Relaxed crystal structures

LaAgOS (P4/nmm), relaxed in HSE06:
{"group": "P4/nmm", "origin": 2, "cell": {"a": 4.073, "c": 9.084}, "sites": [["Ag", "2a", 0.75, 0.25, 0], ["La", "2c", 0.25, 0.25, 0.3661], ["O", "2b", 0.75, 0.25, 0.5], ["S", "2c", 0.25, 0.25, 0.8088]]}
